Relaxed structures from a DFT study of the intrinsic stacking fault on (111) in a random zinc-blende In0.5Al0.5P alloy

They can include metastable forms and reference structures, such as a clean host or a free molecule. Learned potentials proposed many of the starting structures, and made any amorphous part.

The alloy (36 Al, 36 In and 72 P atoms), relaxed in r2SCAN:
144
Lattice="12.0586 -6.9621 0 0 13.9241 0 2.0098 1.1603 19.7126" pbc="T T T"
Al 8.069 -2.282 0.367
Al 12.004 -2.281 0.415
Al 9.948 1.15 0.384
Al 6.114 1.169 0.436
In 2.04 1.254 0.407
Al 4.062 4.645 0.392
Al 8.017 4.571 0.447
In 11.954 4.61 0.368
In 2.031 8.075 0.403
In 6.079 8.081 0.41
In 9.995 8.147 0.384
In 4.133 -2.308 0.471
P 7.944 -2.416 2.777
P 12.021 -2.309 2.772
P 6.176 1.059 2.826
P 9.918 1.223 2.759
P 4.17 4.705 2.769
P 2.02 1.205 2.91
P 8.036 4.623 2.867
P 11.897 4.75 2.902
P 9.886 8.074 2.928
P 2.133 8.238 2.929
P 6.047 8.111 2.977
P 4.169 11.543 3.012
Al 6.084 5.81 3.626
Al 6.116 -1.182 3.699
In 9.968 -1.148 3.708
In 4.137 2.322 3.715
Al 8.028 2.324 3.656
In 12.003 2.345 3.68
In 2.051 5.808 3.656
Al 9.946 5.83 3.712
Al 4.097 9.277 3.742
Al 8.001 9.29 3.685
In 2.02 12.744 3.687
In 11.979 -4.648 3.772
P 6.008 5.78 5.995
P 6.204 -1.111 6.11
P 8.045 2.197 6.062
P 10.011 5.969 6.103
P 3.993 9.281 6.112
P 8.172 9.398 6.074
P 11.899 2.277 6.212
P 1.891 5.686 6.183
P 1.987 12.884 6.201
P 12.065 -4.63 6.329
P 10.065 -1.165 6.292
P 4.068 2.164 6.275
In 6.111 8.14 6.939
Al 8.085 -2.319 6.96
Al 12.032 -2.346 7.02
Al 6.109 1.122 6.968
Al 9.986 1.135 6.985
Al 2.009 1.168 7.001
In 4.017 4.602 7.033
In 8.033 4.601 6.95
In 12.008 4.682 7.036
In 1.94 8.074 7.047
Al 10.038 8.192 6.975
In 4.068 11.676 6.963
P 8.021 -2.474 9.347
P 12.195 -2.276 9.391
P 2.021 1.041 9.37
P 6.174 1.211 9.374
P 10.031 1.299 9.378
P 9.933 8.155 9.376
P 7.925 4.58 9.501
P 6.12 8.059 9.491
P 3.911 11.667 9.496
P 12.126 4.597 9.58
P 4.041 4.796 9.576
P 1.89 8.073 9.606
In 10.05 -1.148 10.167
Al 8.073 2.338 10.245
In 12.057 -4.665 10.266
In 6.047 -1.167 10.295
In 4.038 2.328 10.264
Al 12.007 2.325 10.275
Al 2.016 5.81 10.301
Al 6.063 5.824 10.291
In 10.004 5.788 10.341
Al 8.023 9.248 10.26
In 4.028 9.276 10.31
Al 1.982 12.779 10.295
P 8.154 2.366 12.632
P 11.938 2.376 12.648
P 10.023 -1.233 12.687
P 2.02 5.668 12.674
P 6.176 5.876 12.654
P 7.949 9.227 12.668
P 1.972 12.922 12.687
P 12.138 -4.743 12.822
P 5.923 -1.216 12.842
P 3.933 2.263 12.813
P 4.099 9.384 12.836
P 10.041 5.82 12.895
Al 3.976 -0.005 13.524
In 12.044 -0.012 13.55
In 6.051 3.493 13.501
In 4.057 6.958 13.534
In 1.948 10.526 13.535
In 10.036 -3.573 13.622
In 8.03 0.006 13.583
Al 1.986 3.447 13.555
Al 10.044 3.498 13.554
Al 12.04 6.934 13.586
Al 8.062 7 13.554
Al 6.079 10.433 13.592
P 4.015 0.021 15.877
P 1.873 3.598 15.932
P 8.048 7.072 15.949
P 10.121 3.35 15.956
P 6.051 3.508 16.025
P 11.902 6.857 15.973
P 6.201 10.401 15.992
P 8.185 -0.102 16.116
P 11.95 -0.077 16.093
P 4.12 7.097 16.06
P 1.867 10.524 16.075
P 10.076 -3.547 16.183
In 1.921 1.174 16.734
In 6.089 1.127 16.847
Al 11.953 4.615 16.83
Al 10.025 8.073 16.824
Al 6.109 8.151 16.807
In 4.065 11.587 16.78
Al 8.124 -2.368 16.856
Al 12.004 -2.315 16.865
Al 10.065 1.127 16.883
In 3.986 4.704 16.864
In 8.122 4.674 16.868
In 1.953 8.131 16.902
P 8.197 -2.3 19.223
P 11.885 4.54 19.229
P 10.062 7.916 19.207
P 6.069 8.004 19.187
P 12.062 -2.198 19.26
P 2.023 1.193 19.25
P 10.033 1.157 19.289
P 4.057 11.628 19.309
P 13.922 1.145 19.443
P 6.17 1.254 19.378
P 8.046 4.617 19.436
P 4.001 4.842 19.402

The alloy (36 Al, 36 In and 72 P atoms), relaxed in r2SCAN:
144
Lattice="12.0586 -6.9621 0 0 13.9241 0 -2.0098 1.1603 19.7119" pbc="T T T"
Al 8.051 -2.292 0.372
Al 12.013 -2.286 0.414
In 2.036 1.237 0.404
Al 6.111 1.158 0.433
Al 9.947 1.163 0.391
Al 4.072 4.649 0.395
Al 8.004 4.578 0.445
In 11.965 4.616 0.381
In 2.038 8.085 0.406
In 6.075 8.081 0.4
In 9.982 8.158 0.392
In 4.127 -2.305 0.459
P 7.907 -2.435 2.783
P 6.169 1.042 2.824
P 9.911 1.25 2.767
P -0.024 4.64 2.77
P 4.193 4.718 2.774
P 2.022 1.178 2.907
P 8.014 4.638 2.863
P 9.87 8.086 2.938
P 2.152 8.258 2.933
P -0.136 11.726 2.918
P 4.162 -2.375 2.994
P 6.047 8.113 2.962
In 9.949 -1.154 3.611
Al 7.995 2.343 3.643
In 2.064 5.82 3.625
Al 6.089 -1.193 3.732
In 4.129 2.323 3.674
Al 6.084 5.841 3.677
Al 9.943 5.826 3.672
In -0.045 9.315 3.685
Al 4.126 9.298 3.742
Al 7.977 9.278 3.734
In -0.07 2.294 3.765
In 2.046 12.741 3.767
P 7.885 2.291 6.036
P 10.017 5.928 6.041
P 9.924 -1.252 6.149
P 1.992 5.769 6.145
P 6.011 5.957 6.076
P 4.162 9.375 6.121
P 8.05 -4.621 6.159
P 6.069 -1.164 6.171
P 4.035 2.194 6.219
P -0.043 9.276 6.219
P 2.163 -1.127 6.31
P 0.021 2.161 6.315
Al 10.013 8.116 6.947
Al 6.058 8.186 6.94
Al 8.013 -2.354 6.952
Al 4.107 -2.324 6.97
Al 2.068 1.129 7.044
Al 6.02 1.126 6.952
In 9.929 1.123 7.037
In 4.054 4.613 7.011
In 8.016 4.668 6.972
In 2.093 8.147 6.996
In -0.021 11.685 6.997
In -0.043 4.6 7.06
P 8.18 -2.296 9.337
P 10.038 7.986 9.328
P 5.933 8.149 9.348
P 2.144 1.228 9.432
P 6.039 1.289 9.354
P 4.032 11.453 9.357
P 3.924 4.591 9.548
P 8.117 4.581 9.529
P 2.105 8.072 9.538
P -0.131 11.676 9.524
P 9.912 1.103 9.597
P 0.01 4.794 9.598
In 6.062 -1.151 10.166
Al 4.077 2.337 10.246
In 2.035 -1.173 10.286
Al 10.038 -1.162 10.293
In -0.017 2.322 10.269
Al 7.989 2.323 10.276
Al 2.041 5.826 10.307
In 6.017 5.791 10.336
Al 10 5.818 10.298
Al 4.03 9.248 10.262
In -0.012 9.275 10.311
In 8.04 9.256 10.256
P 4.147 2.361 12.634
P 7.918 2.384 12.648
P 10.045 -1.293 12.67
P 6.014 -1.231 12.684
P 2.151 5.873 12.667
P 10 5.962 12.688
P 3.941 9.226 12.669
P -0.098 2.26 12.816
P 8.121 9.184 12.814
P 0.071 9.38 12.838
P 1.902 12.702 12.837
P 6.03 5.821 12.892
In 2.033 3.484 13.488
In 9.985 3.567 13.541
In 0.027 6.954 13.536
Al -0.047 13.915 13.518
Al 10.021 -3.511 13.561
In 4.013 0 13.576
In 8.025 -0.003 13.558
Al 6.029 3.502 13.561
Al 8.018 6.94 13.592
Al 4.046 6.998 13.551
Al 2.059 10.426 13.584
In 6.023 10.355 13.621
P 9.914 -3.361 15.939
P -0.006 0.02 15.872
P 4.033 7.07 15.947
P 6.109 3.352 15.963
P 2.034 3.504 16.014
P 7.885 6.861 15.976
P 2.184 10.397 15.982
P 4.172 -0.103 16.109
P 7.936 -0.072 16.1
P 9.906 3.563 16.08
P 0.099 7.094 16.063
P 6.062 10.379 16.181
In 9.961 8.138 16.736
Al 4.104 -2.37 16.845
In 2.073 1.124 16.834
Al 7.937 4.621 16.84
Al 2.09 8.148 16.801
Al 6.007 8.076 16.821
In 0.048 11.585 16.771
Al 7.986 -2.312 16.871
Al 6.049 1.126 16.888
In 9.996 1.173 16.916
In -0.026 4.7 16.868
In 4.102 4.671 16.864
P 4.168 -2.302 19.21
P 7.865 4.553 19.241
P 6.039 7.921 19.202
P 2.046 8.004 19.181
P 10.046 -5.766 19.254
P 8.037 -2.19 19.267
P 6.016 1.153 19.297
P 0.035 11.631 19.297
P 2.148 1.253 19.362
P 4.023 4.609 19.431
P -0.01 4.832 19.409
P 9.904 1.148 19.459

The alloy (36 Al, 36 In and 72 P atoms), relaxed in r2SCAN:
144
Lattice="12.0586 -6.9621 0 0 13.9241 0 0 -2.3207 19.7123" pbc="T T T"
In 9.973 -5.786 0.402
Al 8.061 -2.301 0.365
Al 12.018 -2.279 0.412
In 2.039 1.222 0.414
Al 6.127 1.159 0.445
Al 9.949 1.158 0.388
Al 8.015 4.58 0.438
In 11.954 4.625 0.363
Al 4.072 4.659 0.395
In 2.042 8.08 0.417
In 6.075 8.08 0.41
In 4.119 -2.315 0.452
P 7.921 -2.449 2.771
P 12.036 -2.297 2.766
P 6.195 1.049 2.84
P 9.914 1.249 2.765
P 4.19 4.747 2.77
P 2.019 1.155 2.92
P 8.038 4.649 2.851
P 11.908 4.783 2.895
P 2.155 8.253 2.948
P 9.853 -5.871 2.952
P 4.151 -2.39 2.984
P 6.045 8.113 2.976
In 9.942 -1.151 3.625
In 4.131 2.341 3.614
In 12.016 2.376 3.644
Al 7.979 -4.651 3.748
In 11.968 -4.659 3.692
Al 6.089 -1.216 3.681
Al 8.024 2.376 3.656
In 2.06 5.821 3.675
Al 6.112 5.832 3.665
In 2.032 -1.217 3.78
Al 9.951 5.807 3.752
Al 4.127 9.293 3.772
P 6.047 -1.282 6.084
P 4.016 2.317 6.135
P 8.018 2.491 6.057
P 6.169 5.893 6.063
P 11.931 -4.731 6.214
P 8.055 -4.633 6.18
P 9.888 -1.189 6.17
P 12.03 2.441 6.168
P 1.979 5.791 6.21
P 10.052 5.81 6.173
P 4.181 9.322 6.165
P 2.038 -1.331 6.327
Al 8.051 4.709 6.937
Al 6.096 8.118 6.929
Al 10.002 -5.839 6.959
Al 4.101 -2.359 6.989
Al 7.99 -2.35 6.966
In 6.064 1.121 6.972
In 10 1.205 7.021
Al 12.024 4.645 6.983
In 4.117 4.681 7.004
In 2.035 8.201 6.987
In 11.959 -2.353 7.08
In 1.989 1.118 7.05
P 10.176 -5.774 9.344
P 7.933 4.67 9.347
P 6.024 7.967 9.324
P 4.165 -2.264 9.389
P 8.028 -2.193 9.363
P 12.048 4.521 9.355
P 5.932 1.098 9.519
P 4.116 4.59 9.541
P 1.894 8.195 9.517
P 11.927 -2.372 9.631
P 10.116 1.109 9.568
P 2.024 1.312 9.592
In 8.05 -4.638 10.157
Al 6.075 -1.148 10.248
Al 12.048 -4.647 10.292
In 2.013 -1.16 10.26
Al 9.988 -1.158 10.281
Al 4.056 2.338 10.296
In 8.006 2.313 10.342
Al 12.019 2.341 10.298
In 2.008 5.801 10.324
Al 6.034 5.772 10.259
In 10.038 5.779 10.264
In 4.049 9.273 10.285
P 6.148 -1.119 12.635
P 12.057 -4.781 12.668
P 8.017 -4.715 12.679
P 9.921 -1.104 12.653
P 4.165 2.39 12.659
P 12.016 2.48 12.689
P 5.95 5.749 12.667
P 1.919 -1.223 12.811
P 10.128 5.701 12.82
P 2.084 5.899 12.848
P 3.916 9.224 12.835
P 8.033 2.34 12.896
In 4.04 0.006 13.497
In 11.992 0.083 13.536
In 2.04 3.468 13.534
Al 1.967 10.435 13.521
Al 12.034 -6.996 13.556
In 6.023 -3.479 13.58
In 10.033 -3.492 13.555
Al 8.032 0.019 13.561
Al 6.052 3.52 13.552
Al 10.028 3.455 13.587
Al 4.071 6.949 13.586
In 8.031 6.875 13.625
P 11.926 -6.84 15.934
P 6.039 3.592 15.947
P 2.008 10.466 15.876
P 8.112 -0.128 15.963
P 4.043 0.027 16.023
P 9.892 3.381 15.972
P 4.192 6.921 15.983
P 6.181 -3.583 16.112
P 9.946 -3.557 16.1
P 11.913 0.083 16.074
P 2.11 3.611 16.063
P 8.072 6.902 16.183
In 11.969 4.66 16.728
In 4.086 -2.354 16.844
Al 9.944 1.139 16.832
Al 8.014 4.597 16.816
Al 4.098 4.673 16.799
In 2.054 8.104 16.771
Al 6.113 8.074 16.848
Al 9.999 -5.796 16.874
Al 8.06 -2.355 16.887
In 12.006 -2.306 16.909
In 1.983 1.219 16.879
In 6.111 1.194 16.873
P 6.179 -5.787 19.213
P 9.875 1.064 19.23
P 8.042 4.437 19.195
P 4.058 4.527 19.178
P 12.055 4.683 19.244
P 10.056 -5.686 19.272
P 8.031 -2.335 19.295
P 2.035 8.142 19.298
P 4.169 -2.231 19.376
P 6.037 1.129 19.442
P 2.003 1.343 19.422
P 11.919 -2.331 19.452

The alloy (36 Al, 36 In and 72 P atoms), relaxed in r2SCAN:
144
Lattice="12.0586 -6.9621 0 0 13.9241 0 -2.0098 1.1603 19.7149" pbc="T T T"
Al 8.049 -2.293 0.378
Al 12.013 -2.282 0.417
In 2.028 1.243 0.403
Al 6.118 1.154 0.434
Al 9.956 1.15 0.374
Al 8.019 4.567 0.446
In 11.962 4.617 0.379
Al 4.078 4.652 0.387
In 2.042 8.08 0.395
In 6.081 8.071 0.398
In 9.978 8.149 0.398
In 4.124 -2.298 0.472
P 9.931 1.229 2.746
P 7.899 -2.431 2.792
P 6.178 1.041 2.825
P -0.032 4.656 2.773
P 4.2 4.728 2.766
P 1.998 1.197 2.906
P 8.041 4.618 2.867
P 9.855 8.074 2.944
P 2.15 8.247 2.921
P -0.146 11.721 2.917
P 4.143 -2.36 3.011
P 6.048 8.1 2.961
In 9.94 -1.156 3.637
In 4.127 2.329 3.629
Al 8.031 2.317 3.633
In 2.068 5.814 3.631
Al 6.079 -1.188 3.741
Al 6.116 5.818 3.66
Al 9.949 5.822 3.704
In -0.039 9.309 3.672
Al 4.123 9.295 3.704
Al 7.967 9.28 3.727
In -0.103 2.311 3.752
In 2.016 12.758 3.76
P 8.078 2.155 6.012
P 6.19 5.828 6.05
P 8.008 -4.618 6.144
P 10.036 5.928 6.087
P 4.163 9.369 6.057
P 9.91 -1.252 6.184
P 6.034 -1.162 6.177
P 4.04 2.207 6.155
P 2.038 5.768 6.15
P 0.002 9.279 6.2
P 1.981 -0.986 6.294
P -0.16 2.296 6.298
Al 6.059 -3.46 6.938
Al 8.075 7.014 6.906
Al 9.948 -3.489 6.977
Al 4.044 0.002 6.978
Al 8.024 -0.035 6.963
In 6.095 3.439 6.953
In 9.992 3.534 6.99
In -0.05 6.891 7.038
In 4.104 6.996 6.963
In 2.081 10.489 6.975
Al -0.077 13.95 6.996
In 2.004 3.414 7.058
P 8.102 6.897 9.306
P 5.911 10.363 9.333
P 10.004 -3.345 9.351
P 4.008 0.141 9.365
P 8.178 0.086 9.372
P -0.139 13.86 9.378
P 6.055 3.369 9.496
P 9.929 3.545 9.549
P 3.952 7.007 9.51
P 2.118 10.372 9.497
P 2.137 3.533 9.6
P 0.018 6.825 9.585
Al 10.043 -1.155 10.246
In 6.059 -1.148 10.164
In 1.996 -1.148 10.279
In -0.042 2.342 10.27
Al 4.078 2.334 10.278
Al 8.026 2.312 10.268
Al 2.055 5.81 10.306
In 6.037 5.777 10.321
Al 9.99 5.822 10.257
Al 4.021 9.25 10.294
In -0.014 9.277 10.307
In 8.024 9.261 10.253
P 10.05 -1.291 12.64
P 7.945 2.363 12.649
P 6.011 -1.24 12.69
P 4.146 2.361 12.666
P 2.16 5.875 12.674
P 9.999 5.96 12.664
P 3.939 9.223 12.698
P -0.107 2.279 12.823
P 8.114 9.181 12.814
P 0.072 9.388 12.839
P 1.884 12.72 12.834
P 6.044 5.803 12.884
In 2.03 3.489 13.507
In 9.991 3.573 13.547
In 0.028 6.956 13.526
Al -0.062 13.929 13.515
Al 10.009 -3.5 13.554
In 4.009 -0.007 13.582
In 8.03 -0.019 13.56
Al 6.048 3.485 13.558
Al 8.023 6.933 13.582
Al 4.06 6.988 13.554
Al 2.056 10.439 13.584
In 6.024 10.352 13.639
P 9.908 -3.353 15.936
P -0.013 0.027 15.871
P 4.037 7.064 15.948
P 6.114 3.349 15.962
P 2.031 3.508 16.031
P 7.886 6.86 15.968
P 2.179 10.404 15.984
P 4.165 -0.106 16.116
P 7.936 -0.078 16.102
P 9.91 3.568 16.084
P 0.1 7.095 16.054
P 6.059 10.378 16.197
In 9.955 8.144 16.734
In 2.067 1.125 16.841
Al 7.939 4.621 16.837
Al 2.092 8.15 16.791
Al 6.01 8.069 16.824
In 0.048 11.594 16.78
Al 7.984 -2.313 16.883
Al 6.048 1.123 16.885
In 9.999 1.173 16.904
In -0.032 4.706 16.873
In 4.108 4.667 16.87
Al 4.099 11.554 16.858
P 4.163 -2.304 19.226
P 7.873 4.544 19.236
P 6.043 7.908 19.203
P 2.052 8.003 19.17
P 10.044 -5.765 19.252
P 8.037 -2.195 19.281
P 6.019 1.146 19.294
P 0.036 11.633 19.306
P 9.912 1.143 19.444
P 2.146 1.257 19.372
P 4.032 4.605 19.438
P -0.009 4.838 19.413

The alloy (36 Al, 36 In and 72 P atoms), relaxed in r2SCAN:
144
Lattice="12.0586 -6.9621 0 0 13.9241 0 0 -2.3207 19.7142" pbc="T T T"
In 9.97 -5.774 0.395
Al 8.051 -2.293 0.38
Al 12.014 -2.276 0.413
Al 9.952 1.148 0.373
In 2.032 1.242 0.405
Al 6.117 1.16 0.428
Al 8.023 4.566 0.447
In 11.958 4.628 0.379
Al 4.073 4.651 0.396
In 2.049 8.076 0.393
In 6.077 8.082 0.409
In 4.113 -2.301 0.468
P 9.924 1.22 2.745
P 7.904 -2.436 2.793
P 12.032 -2.298 2.769
P 6.179 1.046 2.816
P 4.192 4.72 2.776
P 9.848 -5.855 2.942
P 2.006 1.19 2.908
P 8.053 4.612 2.866
P 11.916 4.77 2.92
P 2.169 8.234 2.919
P 4.138 -2.367 3.006
P 6.05 8.107 2.976
In 9.943 -1.164 3.648
In 4.131 2.321 3.648
Al 8.028 2.313 3.643
In 12.031 2.342 3.611
Al 6.122 5.813 3.631
In 11.954 -4.65 3.713
Al 7.973 -4.643 3.748
Al 6.075 -1.187 3.706
In 2.065 5.81 3.664
Al 9.951 5.824 3.724
Al 4.124 9.3 3.735
In 2.023 -1.167 3.778
P 8.064 2.149 6.031
P 6.201 5.821 6.001
P 6.024 -1.152 6.12
P 10.038 5.934 6.119
P 0.016 9.273 6.12
P 4.16 9.386 6.102
P 11.896 -4.659 6.243
P 8.018 -4.61 6.178
P 9.91 -1.259 6.2
P 4.048 2.198 6.18
P 2.026 5.768 6.195
P 1.997 -0.983 6.318
Al 6.071 -3.411 6.935
Al 7.996 -0.064 6.943
In 10.022 3.505 6.942
In 4.134 6.98 6.929
Al 8.049 7.005 6.916
Al 12.001 -6.903 6.983
Al 9.983 -3.494 7.012
Al 4.075 -0.011 7.011
In 11.987 -0.033 7.043
In 6.091 3.462 6.966
In 2.041 10.486 6.996
In 1.988 3.388 7.052
P 6.003 -3.33 9.329
P 8.046 -0.107 9.347
P 7.918 6.881 9.317
P 12.016 -6.831 9.36
P 10.173 -3.404 9.406
P 4.158 0.062 9.421
P 10.102 3.412 9.48
P 5.963 3.535 9.509
P 4.132 6.899 9.464
P 1.893 10.378 9.523
P 11.948 0.052 9.592
P 2.029 3.344 9.594
In 8.042 -4.629 10.153
Al 10.004 -1.16 10.236
Al 6.081 -1.126 10.206
Al 12.053 -4.64 10.254
In 2.004 -1.105 10.261
Al 4.069 2.312 10.263
In 8.013 2.256 10.335
Al 12.012 2.322 10.329
In 2.016 5.793 10.317
Al 6.029 5.777 10.286
In 10.027 5.807 10.292
In 4.038 9.283 10.313
P 6.149 -1.112 12.61
P 9.93 -1.108 12.626
P 0.001 2.195 12.645
P 4.17 2.377 12.639
P 8.011 -4.724 12.68
P 12.014 2.472 12.718
P 5.947 5.739 12.693
P 1.913 -1.188 12.817
P 10.123 5.711 12.846
P 2.089 5.906 12.848
P 8.04 2.309 12.893
P 3.909 9.232 12.86
In 10.03 -3.493 13.542
In 4.049 0.007 13.508
In 11.991 0.072 13.549
In 2.049 3.468 13.517
Al 6.058 3.498 13.543
Al 1.961 10.456 13.518
Al 12.027 -6.974 13.564
In 6.025 -3.47 13.574
Al 8.039 -0.002 13.556
Al 10.023 3.451 13.589
In 8.023 6.875 13.649
Al 4.071 6.952 13.601
P 11.922 -6.833 15.943
P 6.043 3.582 15.939
P 2 10.475 15.874
P 8.118 -0.139 15.96
P 4.048 0.026 16.03
P 9.888 3.377 15.974
P 2.116 3.609 16.048
P 4.189 6.92 15.997
P 6.178 -3.582 16.109
P 9.945 -3.558 16.089
P 11.915 0.076 16.084
P 8.065 6.899 16.204
In 11.962 4.662 16.733
In 4.08 -2.357 16.843
Al 9.946 1.134 16.834
Al 8.011 4.588 16.826
Al 4.103 4.664 16.796
In 2.051 8.112 16.775
Al 9.994 -5.791 16.88
Al 8.059 -2.361 16.885
In 12.011 -2.318 16.901
In 1.984 1.222 16.874
In 6.12 1.19 16.872
Al 6.107 8.078 16.86
P 6.17 -5.778 19.227
P 9.883 1.062 19.233
P 8.043 4.429 19.206
P 4.067 4.519 19.174
P 10.047 -5.673 19.278
P 8.026 -2.335 19.291
P 12.051 4.686 19.251
P 2.036 8.15 19.304
P 11.923 -2.334 19.441
P 4.157 -2.224 19.371
P 6.041 1.131 19.44
P 2 1.357 19.414

The alloy (36 Al, 36 In and 72 P atoms), relaxed in r2SCAN:
144
Lattice="12.0586 -6.9621 0 0 13.9241 0 2.0098 1.1603 19.7134" pbc="T T T"
Al 8.053 -2.29 0.379
Al 12.006 -2.28 0.42
Al 9.954 1.143 0.38
In 2.032 1.249 0.413
Al 6.113 1.156 0.432
Al 4.078 4.648 0.396
Al 8.021 4.568 0.446
In 11.953 4.621 0.371
In 2.049 8.081 0.388
In 6.075 8.074 0.41
In 9.978 8.142 0.384
In 4.122 -2.306 0.472
P 7.909 -2.427 2.792
P 12.023 -2.304 2.779
P 6.176 1.043 2.822
P 9.93 1.216 2.754
P 4.203 4.716 2.776
P 2.01 1.2 2.917
P 8.046 4.621 2.867
P 11.901 4.766 2.907
P 9.854 8.064 2.929
P 2.166 8.251 2.911
P 6.037 8.102 2.974
P 4.147 11.55 3.01
Al 8.029 2.32 3.624
In 12.031 2.348 3.631
In 2.071 5.821 3.613
In 11.95 -4.658 3.733
Al 6.078 -1.19 3.722
In 9.943 -1.164 3.683
In 4.138 2.323 3.673
Al 6.118 5.817 3.658
Al 9.946 5.824 3.727
Al 7.97 9.276 3.703
In 2.016 12.747 3.73
Al 4.118 9.296 3.755
P 8.065 2.16 5.998
P 6.194 5.829 6.042
P 6.021 -1.164 6.145
P 12.078 2.323 6.146
P 2.041 5.778 6.127
P 10.026 5.93 6.127
P 8.007 9.299 6.104
P 4.146 9.374 6.132
P 4.057 2.2 6.215
P 11.882 -4.681 6.272
P 9.907 -1.259 6.251
P 1.978 12.926 6.252
Al 7.983 -0.025 6.944
Al 8.053 7.033 6.923
Al 6.092 10.476 6.919
Al 9.933 -3.532 6.993
Al 4.029 -0.039 6.977
In 12.031 -0.039 7.026
In 1.976 3.419 6.998
In 6.117 3.46 6.995
In 10.009 3.502 6.953
In 4.11 6.967 6.985
Al 12.008 6.982 6.989
In 2.041 10.511 7.035
P 8.001 0.158 9.336
P 7.953 7.018 9.339
P 6.129 10.393 9.307
P 9.913 -3.566 9.378
P 3.905 -0.061 9.364
P 12.107 6.882 9.368
P 10.054 3.365 9.497
P 1.984 3.609 9.516
P 4.052 6.835 9.542
P 12.196 0.067 9.568
P 6.173 3.553 9.55
P 1.914 10.495 9.582
In 10.029 -1.148 10.195
Al 7.993 9.244 10.219
In 12.027 -4.675 10.299
In 6.02 -1.171 10.254
In 4.031 2.331 10.29
Al 8.083 2.34 10.279
Al 12.042 2.332 10.298
Al 2.045 5.818 10.318
Al 6.091 5.831 10.251
In 10.003 5.783 10.299
In 4.052 9.285 10.278
Al 1.972 12.78 10.259
P 6.192 5.875 12.63
P 7.936 9.215 12.642
P 10.018 -1.239 12.717
P 8.16 2.356 12.666
P 11.958 2.387 12.673
P 2.041 5.685 12.696
P 1.969 12.931 12.665
P 5.91 -1.222 12.813
P 3.934 2.272 12.839
P 4.108 9.393 12.814
P 12.129 -4.739 12.852
P 10.046 5.814 12.866
Al 3.972 -0.003 13.514
In 6.058 3.502 13.51
In 4.084 6.97 13.533
Al 8.07 6.994 13.538
In 1.967 10.541 13.54
In 10.015 -3.583 13.63
In 8.015 -0.007 13.593
In 12.05 -0.009 13.558
Al 1.985 3.459 13.566
Al 10.053 3.499 13.56
Al 12.038 6.93 13.58
Al 6.081 10.432 13.58
P 4.015 0.022 15.869
P 1.874 3.605 15.944
P 8.056 7.069 15.934
P 10.128 3.353 15.962
P 6.052 3.517 16.034
P 11.904 6.852 15.968
P 6.205 10.403 15.981
P 8.178 -0.103 16.124
P 11.953 -0.076 16.101
P 4.131 7.101 16.059
P 1.877 10.528 16.078
P 10.073 -3.549 16.191
In 1.92 1.175 16.729
In 6.083 1.132 16.846
Al 11.961 4.614 16.835
Al 10.027 8.068 16.819
Al 6.12 8.152 16.796
In 4.072 11.591 16.778
Al 8.12 -2.37 16.862
Al 12.001 -2.314 16.876
Al 10.065 1.125 16.884
In 3.988 4.711 16.878
In 8.129 4.676 16.872
In 1.961 8.133 16.9
P 8.185 -2.305 19.229
P 2.011 1.199 19.247
P 11.889 4.537 19.234
P 10.054 7.908 19.2
P 6.076 7.998 19.173
P 12.054 -2.198 19.275
P 10.034 1.148 19.292
P 4.051 11.634 19.303
P 13.933 1.144 19.442
P 6.162 1.254 19.376
P 8.052 4.608 19.439
P 4.007 4.842 19.419
